Relaxed structures: amorphous SiO2/HfO2 with an oxide layer of 75% B and 25% Na

Each slab has the added oxide between SiO2 below and HfO2 above. Learned potentials melted, quenched and relaxed it. DFT then relaxed only its middle, for up to 12 steps.

A slab (B6Hf24Na2O106Si24), relaxed in r2SCAN:
162
Lattice="10.5 0 0 0 10.5 0 0 0 30" pbc="T T F"
O 4.485 0.013 5.479
O 4.401 7.62 5.542
O 4.502 2.638 6.026
O 2.312 8.982 6.119
Si 3.951 9.093 6.078
O 3.802 5.15 6.221
Si 5.057 1.201 6.476
O 6.688 1.162 6.641
Si 4.222 6.594 6.823
O 2.048 3.235 6.854
Si 3.596 3.694 6.87
O 0.42 6.954 7.256
Si 1.615 8.083 7.329
O 8.996 0.065 7.528
O 10.227 4.294 7.479
O 4.698 9.013 7.542
O 5.656 6.439 7.565
O 2.917 7.122 7.737
O 8.428 6.353 7.755
Si 7.608 0.792 7.957
O 4.47 0.941 7.993
Si 0.862 3.185 7.954
Si 9.959 5.845 7.995
O 0.477 1.61 8.137
O 0.916 9.347 8.129
Si 10.395 0.1 8.39
O 4.059 3.789 8.417
Si 6.963 6.134 8.457
O 6.933 4.547 8.748
Si 5.059 10.08 8.69
O 8.03 2.126 8.829
O 6.671 10.283 8.856
O 1.39 3.783 9.38
O 10.098 5.936 9.588
Si 7.372 3.358 9.681
O 6.883 6.887 9.918
Si 4.269 3.185 9.951
O 10.058 10.408 9.99
O 4.408 9.762 10.101
O 3.589 1.734 10.25
O 5.887 2.976 10.339
O 8.608 3.89 10.626
O 1.987 10.091 10.808
Si 3.44 0.27 10.938
Si 1.741 3.89 10.95
O 3.362 4.176 10.933
Si 9.607 5.191 10.935
Si 0.45 9.953 11.279
Si 7.173 6.833 11.538
O 0.571 4.848 11.592
O 1.49 2.496 11.739
O 8.66 6.193 11.772
O 10.469 8.55 11.974
O 7.113 8.33 12.163
O 6.018 5.98 12.305
O 3.914 0.264 12.458
O 0.257 0.424 12.55
Si 0.557 1.952 12.932
Na 7.436 1.571 13.033
O 9.511 2.493 12.955
B 7.344 9.282 13.11
O 6.312 10.174 13.428
B 5.756 5.674 13.638
Si 10.023 8.597 13.58
O 8.609 9.52 13.62
Si 4.869 0.496 13.731
B 9.099 3.409 13.887
O 5.157 2.076 13.999
O 9.815 4.506 14.071
O 4.519 5.682 14.18
O 1.282 2.272 14.322
O 9.593 7.25 14.327
O 6.84 5.387 14.447
O 0.911 9.046 14.386
O 7.942 3.088 14.548
O 4.084 0.058 15.076
O 1.604 6.658 15.31
Si 7.279 4.236 15.504
Hf 10.218 5.779 15.497
Si 1.811 8.273 15.52
O 3.446 8.219 15.682
Si 1.085 2.503 15.937
Hf 4.485 2.327 15.972
Hf 3.839 6.119 16.026
O 6.179 8.012 16.223
O 6.007 0.84 16.313
O 0.93 4.122 16.289
O 6.09 3.595 16.366
O 8.481 4.827 16.419
O 10.262 1.784 16.455
O 2.496 2.012 16.578
Hf 4.924 9.474 16.683
O 3.65 4.261 16.799
O 1.283 8.94 16.933
B 6.503 7.011 17.127
O 5.513 6.002 17.223
B 6.708 0.822 17.507
O 10.36 6.263 17.518
O 2.683 6.487 17.701
B 1.885 9.884 17.772
O 3.257 10.171 17.77
O 7.721 1.59 17.877
O 7.598 6.909 17.885
O 4.656 2.218 18.058
Hf 9.593 0.914 18.17
Hf 1.483 4.862 18.204
O 9.388 9.48 18.218
O 6.221 10.264 18.249
O 1.208 0.479 18.268
Hf 5.178 4.16 18.508
Hf 8.697 5.146 18.554
O 4.725 8.258 18.565
Hf 2.952 1.468 18.945
Hf 10.29 7.905 18.91
O 10.274 3.968 19.093
O 7.007 4.35 19.24
O 2.229 3.407 19.429
O 1.64 8.742 19.441
Hf 3.128 7.326 19.521
O 4.197 5.538 19.719
O 1.307 6.195 19.775
Na 6.542 6.707 19.927
O 9.883 1.505 20.005
O 9.236 6.391 19.953
Hf 5.514 9.527 19.984
O 4.309 0.602 20.437
O 4.872 3.208 20.436
O 1.915 1.264 20.661
O 7.111 8.917 20.776
Hf 0.589 2.859 20.913
O 9.967 8.452 20.868
O 4.184 8.305 21.054
Hf 3.658 4.621 21.556
Hf 0.469 6.537 21.714
Hf 0.433 10.056 21.718
O 7.108 0.919 21.849
Hf 6.33 2.849 21.766
O 7.055 6.626 21.944
O 2.564 6.289 21.994
Hf 3.467 1.198 22.229
O 0.157 4.623 22.275
Hf 8.33 8.241 22.311
O 0.116 1.455 22.372
O 2.715 3.126 22.401
O 5.349 4.75 22.503
O 2.182 10.253 22.533
O 8.137 3.329 22.567
O 1.095 8.164 22.781
Hf 3.187 8.322 22.784
O 9.272 9.92 22.928
O 9.393 6.663 23.017
O 5.184 1.94 23.053
Hf 6.223 0.005 23.466
Hf 8.905 1.579 23.487
Hf 5.991 6.463 23.526
O 4.303 10.054 23.485
O 6.789 8.534 23.637
Hf 9.029 4.706 23.702
O 4.237 7.194 24.029
O 7.375 5.464 24.5
O 9.628 3.05 24.606
O 7.463 0.887 24.657

A slab (B6Hf24Na2O106Si24), relaxed in r2SCAN:
162
Lattice="10.5 0 0 0 10.5 0 0 0 29" pbc="T T F"
O 0.985 2.749 5.493
O 1.237 5.369 5.62
O 4.037 5.784 5.691
O 2.299 7.861 5.845
O 2.121 0.061 5.867
O 10.129 0.573 5.868
O 9.185 4.072 6.076
Si 1.067 1.28 6.202
Si 0.334 4.105 6.19
O 6.572 4.59 6.179
Si 2.515 6.272 6.168
O 6.233 7.219 6.239
O 8.583 8.67 6.172
O 7.373 2.01 6.255
Si 5.492 5.781 6.505
Si 7.741 3.559 6.707
Si 1.964 9.177 6.742
O 6.373 9.893 6.712
Si 9.562 9.841 6.78
Si 7.108 8.425 6.871
Si 7.122 0.737 7.27
O 0.416 9.106 7.292
O 8.574 0.166 7.797
O 1.441 1.63 7.771
O 0.587 4.054 7.791
O 2.531 6.176 7.785
O 5.068 5.57 8.065
O 2.905 9.26 8.068
O 3.155 3.699 8.336
O 7.752 3.458 8.362
O 7.347 8.009 8.431
O 6.284 1.317 8.527
Si 1.657 3.068 8.507
Si 3.575 5.255 8.62
Si 6.863 2.553 9.403
Si 2.453 9.212 9.619
O 1.071 8.374 9.838
O 5.572 3.308 10.037
Si 7.624 7.85 10.023
O 1.441 2.965 10.063
O 3.57 5.669 10.199
O 3.615 8.296 10.261
O 8.987 8.667 10.321
O 2.311 0.117 10.401
O 7.679 6.295 10.623
O 7.754 2.012 10.66
O 6.434 8.579 10.872
Si 10.44 8.505 10.996
Si 3.528 6.984 11.159
Si 1.934 3.192 11.572
Si 5.187 3.482 11.608
O 3.569 3.385 11.829
O 10.303 7.051 11.753
O 0.375 9.77 11.927
Si 1.756 0.221 11.98
O 1.135 4.547 11.977
O 5.964 4.826 12.085
Si 7.44 1.741 12.239
Si 7.321 5.753 12.155
O 2.268 6.891 12.15
O 1.46 1.832 12.297
O 4.641 7.241 12.296
Si 0.898 6.089 12.439
Si 5.969 8.139 12.363
O 5.869 2.238 12.452
O 7.61 0.217 12.726
O 7.063 7.123 12.979
O 2.83 10.259 13.014
O 8.415 5.007 13.065
O 8.475 2.515 13.165
O 5.858 9.349 13.425
B 7.105 9.903 13.688
Na 3.046 8.368 13.924
Na 3.816 1.491 13.995
O 0.634 5.98 14.017
Si 8.695 3.787 14.134
O 10.262 3.86 14.548
B 0.801 4.707 14.514
O 2.075 4.323 14.842
O 7.749 9.489 14.814
O 9.605 0.453 15.13
O 7.876 3.605 15.499
B 8.873 9.871 15.51
O 3.924 3.043 15.695
O 1.428 8.054 15.697
B 2.846 3.817 15.835
O 3.834 7.681 15.924
B 10.064 1.29 16.108
O 0.709 1.944 16.097
B 2.532 7.44 16.192
O 9.2 9.168 16.646
O 2.504 4.119 17.191
O 9.236 1.44 17.269
O 2.222 6.659 17.329
O 6.108 1.734 17.453
Hf 7.726 3.18 17.491
O 5.988 4.247 17.468
O 6.131 9.469 17.473
O 9.687 3.993 17.634
O 6.145 6.95 17.557
O 9.493 6.908 17.625
Hf 0.654 8.179 17.613
O 2.684 1.646 17.809
Hf 4.424 2.932 17.786
Hf 4.503 8.328 17.793
O 2.588 9.139 17.804
Hf 0.925 2.936 17.866
Hf 7.749 8.157 17.861
O 0.491 9.802 18.826
Hf 6.106 0.44 19.012
Hf 6.032 5.579 19.027
Hf 2.535 0.186 19.076
Hf 9.429 0.521 19.119
O 7.797 4.528 19.129
Hf 9.602 5.512 19.067
Hf 2.545 5.664 19.071
O 4.2 4.492 19.177
O 7.93 9.704 19.183
O 0.954 4.485 19.312
O 4.403 9.815 19.285
O 4.265 7.045 19.419
O 0.683 1.756 19.497
O 4.522 1.822 19.539
O 7.82 1.831 19.466
O 7.793 7.02 19.548
O 0.862 7.076 19.468
O 2.565 0.639 21.167
O 6.074 0.643 21.165
O 9.575 0.642 21.16
O 2.563 5.891 21.169
O 6.072 5.896 21.165
O 9.57 5.895 21.171
O 2.568 3.163 21.367
O 6.07 3.167 21.357
O 9.569 3.17 21.358
O 2.578 8.416 21.364
O 6.077 8.419 21.355
O 9.58 8.417 21.363
Hf 0.816 2.049 21.65
Hf 7.822 2.051 21.646
Hf 4.32 2.052 21.652
Hf 0.827 7.3 21.657
Hf 4.327 7.303 21.65
Hf 7.826 7.302 21.651
Hf 6.072 4.636 22.746
Hf 6.079 9.884 22.747
Hf 9.58 9.888 22.748
Hf 2.568 4.635 22.752
Hf 9.569 4.635 22.752
Hf 2.578 9.885 22.752
O 0.821 0.674 23.121
O 4.323 0.676 23.12
O 7.831 0.676 23.116
O 0.821 5.924 23.129
O 4.319 5.926 23.118
O 7.818 5.928 23.124
O 0.815 3.483 23.179
O 4.323 3.487 23.177
O 7.818 3.486 23.175
O 0.831 8.732 23.184
O 4.333 8.735 23.179
O 7.826 8.735 23.177

A slab (B6Hf24Na2O106Si24), relaxed in r2SCAN:
162
Lattice="10.5 0 0 0 10.5 0 0 0 29" pbc="T T F"
O 5.09 1.649 5.481
O 2.459 2.173 5.497
O 3.092 10.142 5.464
O 7.808 2.2 5.746
O 2.63 7.328 5.771
Si 3.602 1.123 5.967
O 6.095 4.151 6.008
O 10.441 2.784 6.061
O 9.418 0.23 6.225
Si 6.279 2.517 6.198
O 2.141 4.635 6.155
O 0.182 6.115 6.217
Si 3.26 8.761 6.314
Si 1.507 3.139 6.394
Si 9.194 1.832 6.523
Si 1.749 6.162 6.547
O 4.846 8.746 6.538
O 8.343 5.433 6.654
O 9.32 8.074 6.781
Si 6.777 5.261 6.998
O 6.265 6.781 6.954
O 7.219 9.412 7.076
Si 9.443 6.507 7.153
Si 8.832 9.543 7.177
Si 6.088 8.315 7.444
O 3.617 1.126 7.598
O 6.202 2.205 7.797
O 2.619 8.9 7.792
O 1.699 2.822 7.989
O 8.988 1.961 8.148
O 1.749 6.509 8.155
O 6.53 4.688 8.498
Si 3.077 2.262 8.625
O 4.138 3.494 8.725
O 9.324 9.931 8.676
O 9.465 6.393 8.784
Si 5.746 3.326 8.875
Si 2.61 7.685 8.867
O 5.972 8.357 9.077
O 3.969 6.852 9.18
Si 9.226 0.899 9.358
O 3.027 1.615 10.091
O 1.965 8.408 10.125
O 0.031 1.368 10.186
Si 5.039 7.559 10.159
O 6.144 2.897 10.372
Si 9.421 6.489 10.386
O 8.035 0.752 10.47
O 8.701 7.892 10.848
O 8.381 5.336 10.947
O 5.886 6.372 10.861
O 0.289 6.396 11.28
O 4.226 8.394 11.258
Si 2.463 9.095 11.525
Si 0.453 0.962 11.713
Si 3.15 1.521 11.704
Si 7.026 5.707 11.747
O 0.987 9.96 11.703
Si 5.947 2.846 11.966
Si 8.08 0.663 12.086
O 3.371 10.448 12.06
O 1.662 1.94 12.247
O 4.392 2.436 12.273
Si 8.464 8.137 12.437
O 6.428 4.359 12.495
O 9.568 1.085 12.591
O 6.93 1.705 12.62
O 7.788 9.616 12.636
Si 0.718 7.059 12.739
O 2.077 7.968 12.699
O 7.433 6.873 12.896
O 9.867 7.903 13.214
Na 4.622 8.974 13.338
O 1.045 5.9 13.808
Na 6.847 5.35 14.733
O 5.168 0.184 14.817
B 1.703 5.75 15.015
O 2.843 5.005 15.115
O 5.569 3.523 15.263
O 5.391 8.397 15.468
B 5.802 9.713 15.535
Hf 5.644 1.727 16.055
O 1.208 6.33 16.149
O 9.839 3.015 16.318
Hf 4.24 4.516 16.417
O 5.294 6.25 16.362
O 6.785 10.122 16.373
O 7.541 2.312 16.601
O 3.747 2.371 16.564
B 5.337 7.566 16.6
B 8.61 3.116 16.889
O 1.505 2.491 16.967
B 0.448 3.293 17.109
B 2.647 1.804 17.18
O 2.796 0.624 17.874
O 5.365 8.177 17.851
O 8.39 3.924 17.98
O 0.423 4.333 18.023
O 5.483 1.109 18.142
O 5.49 3.921 18.12
Hf 1.444 6.209 18.103
O 0.166 0.497 18.216
O 3.15 5.055 18.172
O 0.244 7.916 18.247
Hf 6.744 9.787 18.399
O 2.752 7.727 18.541
Hf 1.443 9.581 18.671
Hf 6.96 2.612 18.822
O 7.943 0.793 18.878
O 8.093 8.616 19.017
Hf 4.056 0.995 19.744
O 3.102 2.663 19.746
Hf 4.293 4.272 19.707
Hf 4.308 8.004 19.743
Hf 9.713 1.045 19.828
Hf 9.617 4.342 19.755
O 8.477 5.958 19.841
Hf 9.503 7.61 19.834
O 2.996 9.758 20.032
O 0.566 6.019 20.126
O 5.585 9.639 20.121
O 8.349 2.806 20.227
O 5.029 6.18 20.193
O 0.348 2.634 20.275
O 5.585 2.601 20.325
O 0.197 9.614 20.311
O 4.411 0.879 21.919
O 9.661 0.884 21.907
O 4.406 4.374 21.921
O 9.656 4.38 21.908
O 4.408 7.87 21.92
O 9.659 7.882 21.909
O 1.69 0.879 22.103
O 6.939 0.877 22.113
O 1.686 4.383 22.105
O 6.933 4.374 22.121
O 1.688 7.882 22.105
O 6.936 7.877 22.116
Hf 0.573 2.63 22.386
Hf 5.822 2.624 22.407
Hf 0.572 6.131 22.389
Hf 5.822 6.125 22.407
Hf 0.573 9.631 22.389
Hf 5.825 9.627 22.403
Hf 3.156 0.877 23.5
Hf 8.414 0.878 23.498
Hf 3.155 4.379 23.501
Hf 8.414 4.375 23.5
Hf 3.155 7.878 23.501
Hf 8.412 7.878 23.499
O 2.01 2.63 23.916
O 4.452 2.625 23.88
O 7.266 2.624 23.933
O 9.709 2.631 23.865
O 2.009 6.132 23.921
O 4.453 6.123 23.88
O 7.268 6.129 23.929
O 9.708 6.129 23.866
O 2.009 9.629 23.923
O 4.451 9.627 23.87
O 7.266 9.629 23.929
O 9.707 9.633 23.864

A slab (B6Hf24Na2O106Si24), relaxed in r2SCAN:
162
Lattice="10.5 0 0 0 10.5 0 0 0 29" pbc="T T F"
O 4.387 8.602 5.435
O 2.157 7.042 5.575
O 7.006 9.18 5.6
O 1.742 9.541 5.653
O 4.971 0.527 5.846
O 9.665 8.575 5.863
Si 2.89 8.423 6.011
Si 5.517 9.542 6.152
O 5.868 2.868 6.29
O 2.182 4.626 6.315
O 10.315 5.756 6.255
O 10.125 0.453 6.383
O 7.888 6.806 6.359
Si 8.16 8.385 6.434
O 8.047 4.34 6.46
Si 0.329 9.527 6.473
O 3.144 2.26 6.598
Si 1.388 6 6.553
Si 4.702 1.822 6.757
O 0.4 2.81 6.774
Si 8.85 5.644 6.924
Si 1.938 3.24 7.078
Si 7.188 3.207 7.181
O 8.286 2.009 7.337
Si 9.874 1.693 7.355
O 3.113 8.473 7.628
O 5.635 9.435 7.765
O 8.072 8.752 8.028
O 0.643 9.047 8.011
O 1.496 6.551 8.084
O 4.987 1.571 8.349
O 8.966 5.626 8.547
Si 1.843 8.073 8.552
O 1.97 3.516 8.663
O 6.578 3.609 8.651
O 10.328 1.296 8.839
Si 6.776 9.222 8.892
Si 5.507 2.618 9.498
O 7.051 0.068 9.726
O 9.336 3.521 10.048
Si 9.277 5.131 10.007
O 6.886 8.07 10.092
O 1.821 8.208 10.141
Si 10.143 2.116 10.236
O 4.079 3.117 10.174
Si 2.442 3.398 10.205
O 0.264 5.662 10.275
O 6.379 2.168 10.82
O 1.205 2.409 10.758
O 9.61 8.199 10.805
O 8.231 5.908 10.983
Si 7.418 0.886 11.09
O 9.015 1.261 11.054
Si 8.094 7.557 11.1
O 2.416 4.72 11.182
Si 0.668 8.337 11.303
Si 1.055 5.481 11.652
O 0.956 9.807 11.944
O 1.03 7.011 12.282
O 7.117 0.161 12.503
Na 5.825 4.064 12.529
O 0.128 4.509 12.568
O 7.781 7.897 12.636
O 0.075 1.722 13.165
Si 0.438 0.12 13.28
O 5.516 6.113 13.283
Si 0.28 3.27 13.673
O 9.637 9.76 13.653
Hf 7.8 9.414 13.982
O 4.678 2.925 14.131
O 1.783 3.429 14.135
B 6.009 6.912 14.074
O 7.364 3.389 14.168
Na 9.896 6.32 14.222
O 1.528 10.442 14.461
O 9.654 3.778 14.728
B 8.292 4.142 14.843
O 6.471 7.739 14.979
O 7.835 0.55 15.249
Hf 6.186 2.086 15.212
O 3.134 5.635 15.242
O 4.961 0.366 15.317
Hf 3.323 3.614 15.34
O 7.993 5.313 15.49
O 9.02 7.981 15.711
B 8.614 1.377 16.111
O 0.881 6.821 16.211
O 9.964 1.158 16.318
Hf 1.393 0.354 16.354
O 2.132 2.231 16.414
B 4.646 0.14 16.594
O 7.809 2.362 16.63
O 5.054 3.085 16.645
Si 2.373 6.153 16.555
Hf 7.451 6.847 16.814
Si 10.192 7.785 16.828
O 3.395 10.241 17.092
O 2.388 4.665 17.434
O 0.252 9.218 17.385
O 5.629 0.521 17.56
O 3.119 7.033 17.646
O 10.187 4.289 17.679
O 6.869 8.529 17.681
O 9.295 6.915 17.942
Hf 1.046 2.986 18.042
O 6.615 5.658 18.219
O 1.425 0.928 18.462
Hf 5.606 2.561 18.463
O 9.724 1.8 19.003
Hf 6.658 9.914 19.009
O 7.349 1.639 19.163
O 4.034 1.76 19.236
B 5.612 5.57 19.157
B 8.519 2.41 19.258
Hf 10.048 5.411 19.259
Hf 2.925 5.766 19.28
Hf 10.308 10.312 19.288
Hf 3.195 10.463 19.266
O 1.128 6.537 19.429
O 5.066 4.25 19.483
O 4.799 6.546 19.578
O 8.505 3.717 19.715
O 1.401 3.975 19.741
O 4.861 9.411 19.728
O 8.533 9.444 19.686
O 1.491 9.377 19.832
O 3.147 0 21.407
O 6.642 0.003 21.409
O 10.148 0.005 21.406
O 3.14 5.255 21.411
O 6.642 5.251 21.411
O 10.14 5.254 21.41
O 3.143 2.726 21.597
O 6.639 2.726 21.602
O 10.141 2.728 21.604
O 3.141 7.975 21.607
O 6.645 7.973 21.599
O 10.137 7.977 21.605
Hf 1.392 3.844 21.89
Hf 4.89 3.845 21.892
Hf 8.389 3.843 21.892
Hf 1.39 9.091 21.89
Hf 4.894 9.091 21.891
Hf 8.391 9.093 21.89
Hf 3.144 1.256 22.988
Hf 6.64 1.258 22.993
Hf 10.143 1.256 22.99
Hf 3.138 6.505 22.997
Hf 6.641 6.507 22.994
Hf 10.136 6.506 22.995
O 1.395 2.402 23.413
O 4.889 2.406 23.42
O 8.389 2.406 23.419
O 1.389 5.21 23.366
O 4.888 5.213 23.367
O 8.389 5.213 23.366
O 1.385 7.652 23.419
O 4.894 7.654 23.418
O 8.387 7.658 23.425
O 1.395 10.46 23.361
O 4.895 10.463 23.363
O 8.395 10.466 23.358

A slab (B6Hf24Na2O106Si24), relaxed in r2SCAN:
162
Lattice="10.5 0 0 0 10.5 0 0 0 28" pbc="T T F"
O 1.002 2.716 5.106
O 2.278 7.878 5.127
O 2.104 0.169 5.168
O 9.487 4.816 5.223
O 1.642 5.239 5.234
O 3.65 2.209 5.371
O 10.461 9.365 5.43
Si 0.465 4.179 5.648
Si 2.14 1.703 5.72
Si 1.547 9.244 5.709
O 4.192 6.049 5.813
Si 2.596 6.413 5.832
O 9.032 7.354 5.814
O 7.857 9.764 5.776
O 6.905 5.936 5.871
O 5.622 3.816 5.97
O 6.033 1.217 6.142
Si 8.516 5.862 6.084
Si 9.152 8.893 6.242
Si 4.952 2.414 6.318
Si 5.515 5.344 6.485
Si 6.982 0.121 6.845
O 0.287 3.91 7.238
O 1.738 9.137 7.313
O 2.01 1.713 7.356
O 2.138 6.531 7.387
O 8.753 5.523 7.648
O 6.092 9.52 7.675
O 8.085 0.843 7.828
O 4.447 2.524 7.869
O 9.304 9.105 7.877
O 5.449 5.414 8.121
O 3.814 0.083 8.236
Si 2.284 7.912 8.21
Si 9.769 4.477 8.338
Si 3.244 1.565 8.399
O 3.886 8.082 8.458
Si 4.805 9.402 8.646
O 6.5 3.02 8.836
Si 9.168 10.498 8.772
O 0.1 0.726 9.117
O 9.107 3.269 9.156
Si 5.781 4.419 9.332
O 0.077 5.368 9.407
O 1.417 7.689 9.563
O 2.539 1.837 9.801
Si 7.695 3.253 9.907
O 4.466 4.232 10.223
O 5.221 9.202 10.213
Si 1.097 1.265 10.305
O 7.1 4.746 10.309
O 8.544 10.332 10.274
Si 0.937 6.334 10.351
O 2.249 5.511 10.8
O 7.656 2.192 11.086
O 0.498 2.511 11.158
Si 3.753 5.255 11.246
O 4.596 6.646 11.174
O 1.47 0.048 11.295
Si 4.675 8.246 11.436
Si 8.259 0.771 11.585
O 0.088 6.622 11.696
O 3.173 8.697 11.869
B 10.183 2.459 12.262
Si 2.599 10.141 12.368
O 7.215 0.032 12.508
O 9.523 1.255 12.494
O 3.824 0.657 12.617
O 3.695 4.506 12.687
O 5.674 8.428 12.675
O 10.032 3.562 13.041
Hf 9.773 5.547 13.133
O 7.874 5.854 13.275
Si 6.424 9.587 13.524
O 5.041 2.311 13.848
O 1.889 9.917 13.83
B 4.396 1.016 13.924
Si 4.597 3.845 13.855
O 5.901 4.774 13.963
B 6.835 5.747 14.12
O 5.365 10.442 14.4
O 7.474 8.834 14.476
Na 1.859 7.673 14.578
O 10.445 6.33 14.73
B 2.724 10.244 14.909
O 3.352 0.97 14.986
O 6.697 6.614 15.2
O 3.666 3.894 15.251
O 3.489 6.226 15.408
B 7.309 7.959 15.537
B 2.887 5.039 15.641
O 3.099 9.244 15.729
Na 9.655 2.552 16.087
O 1.675 4.852 16.274
O 8.558 7.933 16.37
O 8.404 0.614 16.458
O 0.668 0.802 16.588
O 6.23 8.329 16.553
O 6.252 4.513 16.716
O 9.111 4.676 16.657
O 0.704 8.206 16.714
Hf 10.098 6.348 16.776
Hf 5.075 6.353 16.813
O 5.647 1.154 16.871
Hf 4.733 9.828 16.911
Hf 9.841 9.848 16.964
Hf 4.893 3.033 17.082
O 3.929 7.793 17.676
O 3.082 2.582 17.771
O 3.944 4.932 17.779
Hf 7.363 1.036 18.143
Hf 1.743 1.151 18.204
Hf 7.712 4.544 18.165
Hf 2.09 8.308 18.196
O 3.182 10.187 18.155
O 8.416 2.706 18.288
Hf 2.073 4.421 18.262
Hf 7.461 8.061 18.327
O 8.755 6.45 18.442
O 1.08 6.3 18.505
O 8.591 9.756 18.55
O 6.149 6.418 18.603
O 0.777 2.916 18.733
O 5.926 2.88 18.746
O 0.693 9.841 18.72
O 5.985 9.759 18.664
O 7.2 1.1 20.344
O 7.203 4.607 20.346
O 1.953 1.104 20.356
O 1.956 4.602 20.362
O 1.953 8.097 20.355
O 7.201 8.099 20.35
O 4.673 1.093 20.544
O 9.929 1.103 20.545
O 9.93 4.599 20.55
O 4.677 8.093 20.55
O 9.928 8.101 20.544
O 4.679 4.596 20.553
Hf 5.79 2.844 20.828
Hf 0.547 2.851 20.844
Hf 5.796 6.346 20.838
Hf 0.547 6.35 20.841
Hf 0.544 9.85 20.835
Hf 5.791 9.845 20.833
Hf 3.209 1.092 21.941
Hf 8.456 1.099 21.929
Hf 3.212 4.593 21.946
Hf 8.457 4.599 21.933
Hf 3.209 8.091 21.941
Hf 8.46 8.1 21.932
O 1.917 2.844 22.319
O 7.165 2.852 22.295
O 1.917 6.351 22.318
O 7.167 6.351 22.311
O 1.917 9.849 22.307
O 7.165 9.855 22.302
O 4.361 2.839 22.363
O 9.605 2.848 22.365
O 4.361 6.341 22.368
O 9.606 6.351 22.359
O 4.36 9.842 22.366
O 9.606 9.85 22.358

A slab (B6Hf24Na2O106Si24), relaxed in r2SCAN:
162
Lattice="10.5 0 0 0 10.5 0 0 0 29" pbc="T T F"
O 3.56 4.599 5.417
O 1.228 3.155 5.62
O 5.62 2.829 5.744
O 6.222 5.467 5.671
O 1.014 5.761 5.77
O 0.452 0.403 6.015
O 6.392 0.08 6.128
Si 5.069 4.354 6.064
Si 2.032 4.522 6.069
O 8.871 6.285 6.085
O 6.923 8.059 6.193
O 0.21 8.219 6.275
Si 7.275 6.494 6.426
Si 0.953 1.858 6.581
Si 10.4 6.647 6.572
Si 6.131 1.59 6.696
Si 10.399 9.663 6.948
Si 7.186 9.444 7.007
O 8.786 9.761 7.118
O 2.431 1.623 7.191
O 7.603 1.926 7.255
O 10.278 2.245 7.635
O 4.848 4.446 7.671
O 2.263 4.556 7.681
O 5.017 1.381 7.849
O 8.531 4.134 8.011
O 7.056 6.276 8.018
Si 8.781 2.547 8.143
O 0.083 6.417 8.182
Si 3.51 1.493 8.383
O 0.661 9.747 8.393
O 6.623 9.384 8.543
Si 3.548 4.322 8.64
Si 7.683 5.137 8.949
O 3.064 0.186 9.192
O 3.448 2.837 9.287
Si 1.155 5.668 9.39
Si 1.419 0.066 9.595
O 2.896 5.508 9.607
O 8.404 2.127 9.688
O 0.942 1.594 9.8
O 6.688 4.123 9.768
O 5.44 7.258 9.83
O 0.627 4.182 9.873
Si 6.479 8.559 9.905
O 8.581 5.795 10.113
O 7.901 8.201 10.549
O 0.844 6.726 10.562
Si 7.381 2.951 10.684
Si 0.887 2.872 10.821
O 3.083 8.301 10.873
O 1.223 9.923 11.048
Si 4.583 7.845 11.11
O 5.543 9.239 11.085
Si 8.242 6.807 11.333
Na 4.356 0.569 11.373
O 6.154 2.114 11.381
O 2.289 2.903 11.628
O 10.282 2.606 11.939
O 8.165 3.572 11.948
Si 2.171 9.032 12.021
Si 0.531 6.738 12.146
O 5.216 4.388 12.282
O 7.057 6.279 12.253
O 9.464 7.016 12.323
O 4.63 6.948 12.425
Si 5.512 2.862 12.74
B 9.268 3.158 12.685
O 0.945 5.35 12.819
O 1.278 7.988 12.837
B 2.862 2.914 12.861
Si 5.682 5.803 12.922
O 4.044 2.17 12.956
O 3.117 9.847 13.016
O 2.426 3.575 13.945
O 6.415 2.716 14.016
O 9.324 3.254 14.013
Si 1.712 5.026 14.238
O 5.687 5.666 14.509
O 2.83 6.139 14.481
O 5.504 0.22 14.804
Hf 3.637 10.125 15.004
O 2.059 0.749 15.423
O 0.659 4.981 15.43
O 4.431 8.289 15.52
O 7.567 7.949 15.622
Hf 4.307 6.265 15.759
Hf 6.492 1.977 15.858
Hf 9.701 3.754 15.898
O 8.315 5.637 15.893
Hf 6.24 9.296 16.23
B 8.226 6.947 16.257
O 0.342 2.183 16.401
B 1.514 1.453 16.464
O 7.796 3.264 16.617
O 7.354 0.363 16.653
O 3.473 4.895 16.879
O 4.346 10.276 17.009
O 5.044 2.462 17.086
O 5.67 6.152 17.585
O 8.595 7.136 17.605
O 2.186 1.373 17.671
Hf 7.549 5.071 17.899
O 9.537 4.511 18.075
O 6.209 8.781 18.271
Hf 4.494 4.251 18.43
Hf 4.547 1.017 18.474
Na 8.94 1.08 18.866
O 6.395 3.884 18.87
B 6.92 9.737 19.009
B 10.385 4.667 19.147
O 0.421 8.364 19.099
O 3.636 8.198 19.218
O 6.361 0.448 19.306
O 3.652 2.741 19.37
Hf 5.328 7.161 19.404
Hf 1.745 2.019 19.528
O 0.656 3.608 19.471
Hf 9.151 7.59 19.459
O 8.139 9.381 19.459
O 7.335 6.32 19.778
O 3.293 0.284 19.921
O 4.101 5.649 19.866
O 10.385 5.824 19.879
Hf 2.04 9.037 19.887
O 0.545 0.465 19.967
O 1.989 1.969 21.597
O 5.491 1.972 21.595
O 8.983 1.975 21.599
O 2.005 7.218 21.59
O 5.498 7.221 21.59
O 8.991 7.223 21.597
O 1.997 4.691 21.79
O 5.497 4.693 21.793
O 8.997 4.696 21.8
O 1.994 9.943 21.786
O 5.498 9.946 21.785
O 8.996 9.945 21.789
Hf 0.244 0.558 22.08
Hf 3.745 0.56 22.075
Hf 7.245 0.564 22.078
Hf 0.249 5.806 22.08
Hf 3.749 5.809 22.077
Hf 7.245 5.812 22.082
Hf 1.995 3.222 23.183
Hf 5.494 3.223 23.183
Hf 8.993 3.223 23.187
Hf 1.999 8.471 23.175
Hf 5.498 8.474 23.175
Hf 8.996 8.475 23.18
O 3.744 1.929 23.55
O 0.254 7.177 23.547
O 3.753 7.179 23.548
O 0.239 1.927 23.553
O 7.238 1.93 23.555
O 0.249 4.369 23.612
O 3.743 4.372 23.608
O 7.244 4.373 23.612
O 7.243 7.181 23.555
O 0.247 9.618 23.606
O 3.746 9.622 23.6
O 7.248 9.624 23.603
